Relaxed structures: Fm-3m Al(110) on Pm-3m Ba3SnO(110)

11 cells of Al(110) on 3 of Ba3SnO(110), with [3-3-2] along [1-11]; the film is strained by +1.0% and +1.0% in the plane and −0.5% along its normal. The learned potential PET-MAD placed the film on the substrate, for up to three pairs of terminations. DFT then relaxed up to 6 Å on each side of the interface, with the rest of the substrate held and the rest of the film rigid, and the same atoms of each slab alone.

The interface (Al99Ba27O9Sn9), relaxed in r2SCAN+rVV10:
144
Lattice="5.4378 7.6901 0 -10.8755 7.6901 0 0 0 38.4" pbc="T T F"
Ba -8.161 6.254 7.263
Ba -2.723 6.254 7.263
Ba 2.715 6.254 7.263
Ba -0.005 3.695 8.612
Ba -5.443 11.385 8.612
Ba -0.005 11.385 8.612
O -2.721 4.202 8.709
O 2.717 4.202 8.709
O -2.721 11.893 8.709
Sn -5.439 7.58 8.928
Sn -0.001 7.58 8.928
Sn -5.439 15.27 8.928
Ba -8.156 9.461 10.479
Ba -2.718 9.461 10.479
Ba 2.719 9.461 10.479
Ba -2.718 5.558 10.895
Ba 2.719 5.558 10.895
Ba -2.718 13.248 10.895
Ba 0 0 12.603
Sn -5.438 3.845 12.603
Sn 0 3.845 12.603
O -8.157 7.69 12.603
Ba -5.438 7.69 12.603
O -2.719 7.69 12.603
Ba 0 7.69 12.603
O 2.719 7.69 12.603
Sn -5.438 11.535 12.603
Ba 2.573 5.662 14.401
Ba -2.649 1.965 14.502
Ba -2.622 9.702 14.496
Ba -8.299 9.64 14.634
Ba -2.657 13.288 14.551
Ba -2.668 5.803 14.746
O -2.571 3.82 16.209
O 2.692 4.03 16.246
Sn -10.829 7.713 16.241
Sn 0.03 7.818 16.191
Sn -5.396 7.526 16.418
O -3.017 11.47 16.474
Ba -5.641 11.184 16.599
Ba -0.194 3.708 17.086
Ba -4.748 3.703 17.289
Ba 3.027 6.122 17.823
Ba -8.346 6.107 17.927
Ba -2.712 9.468 18.348
Al -0.213 7.04 18.706
Al -5.121 6.972 19.129
Al -10.69 7.788 19.754
Al -2.537 6.139 19.919
Al -5.51 12.502 20.04
Al 1.751 8.484 20.066
Al -5.982 9.663 20.056
Al 0.867 2.711 20.208
Al -3.016 3.443 20.212
Al 1.144 5.402 20.234
Al -1.453 12.12 20.243
Al 3.532 6.628 21.314
Al -8.255 8.662 21.317
Al -1.361 1.686 21.445
Al -0.467 7.418 21.406
Al -4.235 8.065 21.436
Al 0.063 10.192 21.401
Al -7.747 11.504 21.368
Al -3.362 13.689 21.404
Al -4.726 5.299 21.464
Al -3.778 10.861 21.452
Al -0.907 4.461 21.556
Al -2.568 6.3 22.828
Al -6.528 7.011 22.76
Al -10.52 7.687 22.791
Al 1.829 8.388 22.82
Al -2.101 9.123 22.795
Al -6.053 9.777 22.828
Al -5.555 12.577 22.799
Al 0.89 2.753 22.881
Al -3.134 3.475 22.908
Al 1.346 5.587 22.877
Al -1.596 11.949 22.887
Al 3.585 6.638 24.226
Al -8.263 8.732 24.237
Al -7.767 11.53 24.24
Al -3.336 13.649 24.239
Al -1.357 1.73 24.269
Al -0.866 4.528 24.297
Al -4.819 5.267 24.276
Al -0.383 7.342 24.263
Al -4.316 8.057 24.267
Al 0.106 10.141 24.257
Al -3.843 10.846 24.26
Al 0.864 2.796 25.667
Al -3.091 3.495 25.667
Al 1.358 5.593 25.667
Al -2.596 6.292 25.667
Al -6.551 6.991 25.667
Al -10.506 7.69 25.667
Al 1.853 8.389 25.667
Al -2.102 9.088 25.667
Al -6.057 9.787 25.667
Al -1.608 11.885 25.667
Al -5.562 12.584 25.667
Al -1.362 1.745 27.096
Al -0.868 4.542 27.096
Al -4.823 5.241 27.096
Al 3.581 6.639 27.096
Al -0.373 7.338 27.096
Al -4.328 8.037 27.096
Al -8.283 8.736 27.096
Al 0.121 10.134 27.096
Al -3.834 10.834 27.096
Al -7.788 11.533 27.096
Al -3.339 13.63 27.096
Al 0.864 2.793 28.454
Al -3.091 3.492 28.454
Al 1.358 5.589 28.454
Al -2.596 6.288 28.454
Al -6.551 6.987 28.454
Al -10.506 7.687 28.454
Al 1.853 8.386 28.454
Al -2.102 9.085 28.454
Al -6.057 9.784 28.454
Al -1.608 11.881 28.454
Al -5.562 12.58 28.454
Al -1.362 1.735 29.922
Al -0.868 4.532 29.922
Al -4.823 5.231 29.922
Al 3.581 6.629 29.922
Al -0.373 7.328 29.922
Al -4.328 8.027 29.922
Al -8.283 8.726 29.922
Al 0.121 10.125 29.922
Al -3.834 10.824 29.922
Al -7.789 11.523 29.922
Al -3.34 13.62 29.922
Al 0.862 2.782 31.214
Al -3.093 3.481 31.214
Al 1.357 5.579 31.214
Al -2.598 6.278 31.214
Al -6.553 6.977 31.214
Al -10.508 7.676 31.214
Al 1.851 8.375 31.214
Al -2.104 9.074 31.214
Al -6.059 9.773 31.214
Al -1.61 11.87 31.214
Al -5.564 12.569 31.214

The strained slab of Fm-3m Al(110) alone (Al99), relaxed in r2SCAN+rVV10:
99
Lattice="5.4378 7.6901 0 -10.8755 7.6901 0 0 0 25.6" pbc="T T F"
Al 0.875 2.796 7.167
Al -3.08 3.495 7.167
Al 1.369 5.592 7.167
Al -2.586 6.291 7.167
Al -6.54 6.99 7.167
Al -10.495 7.689 7.167
Al 1.864 8.388 7.167
Al -2.091 9.088 7.167
Al -6.046 9.787 7.167
Al -1.597 11.884 7.167
Al -5.552 12.583 7.167
Al -1.35 1.747 8.512
Al -0.855 4.544 8.512
Al -4.81 5.243 8.512
Al 3.594 6.641 8.512
Al -0.361 7.34 8.512
Al -4.316 8.039 8.512
Al -8.271 8.738 8.512
Al 0.133 10.136 8.512
Al -3.821 10.835 8.512
Al -7.776 11.535 8.512
Al -3.327 13.632 8.512
Al 0.875 2.797 9.952
Al -3.08 3.496 9.952
Al 1.369 5.593 9.952
Al -2.586 6.292 9.952
Al -6.54 6.992 9.952
Al -10.495 7.691 9.952
Al 1.864 8.39 9.952
Al -2.091 9.089 9.952
Al -6.046 9.788 9.952
Al -1.597 11.885 9.952
Al -5.551 12.584 9.952
Al -1.349 1.749 11.363
Al -0.855 4.545 11.363
Al -4.81 5.245 11.363
Al 3.594 6.643 11.363
Al -0.361 7.342 11.363
Al -4.315 8.041 11.363
Al -8.27 8.74 11.363
Al 0.134 10.138 11.363
Al -3.821 10.837 11.363
Al -7.776 11.537 11.363
Al -3.327 13.634 11.363
Al 0.875 2.8 12.794
Al -3.079 3.499 12.794
Al 1.37 5.596 12.794
Al -2.585 6.295 12.794
Al -6.54 6.994 12.794
Al -10.494 7.693 12.794
Al 1.864 8.392 12.794
Al -2.091 9.091 12.794
Al -6.045 9.79 12.794
Al -1.596 11.888 12.794
Al -5.551 12.587 12.794
Al -1.351 1.748 14.222
Al -0.856 4.545 14.222
Al -4.811 5.244 14.222
Al 3.593 6.642 14.222
Al -0.362 7.341 14.222
Al -4.317 8.04 14.222
Al -8.271 8.739 14.222
Al 0.132 10.138 14.222
Al -3.822 10.837 14.222
Al -7.777 11.536 14.222
Al -3.328 13.633 14.222
Al 0.875 2.796 15.58
Al -3.079 3.495 15.58
Al 1.37 5.593 15.58
Al -2.585 6.292 15.58
Al -6.54 6.991 15.58
Al -10.495 7.69 15.58
Al 1.864 8.389 15.58
Al -2.091 9.088 15.58
Al -6.045 9.787 15.58
Al -1.596 11.884 15.58
Al -5.551 12.584 15.58
Al -1.351 1.739 17.048
Al -0.856 4.535 17.048
Al -4.811 5.234 17.048
Al 3.593 6.632 17.048
Al -0.362 7.331 17.048
Al -4.317 8.03 17.048
Al -8.272 8.73 17.048
Al 0.132 10.128 17.048
Al -3.822 10.827 17.048
Al -7.777 11.526 17.048
Al -3.328 13.623 17.048
Al 0.874 2.785 18.34
Al -3.081 3.484 18.34
Al 1.368 5.582 18.34
Al -2.587 6.281 18.34
Al -6.542 6.98 18.34
Al -10.496 7.679 18.34
Al 1.862 8.378 18.34
Al -2.092 9.077 18.34
Al -6.047 9.776 18.34
Al -1.598 11.874 18.34
Al -5.553 12.573 18.34
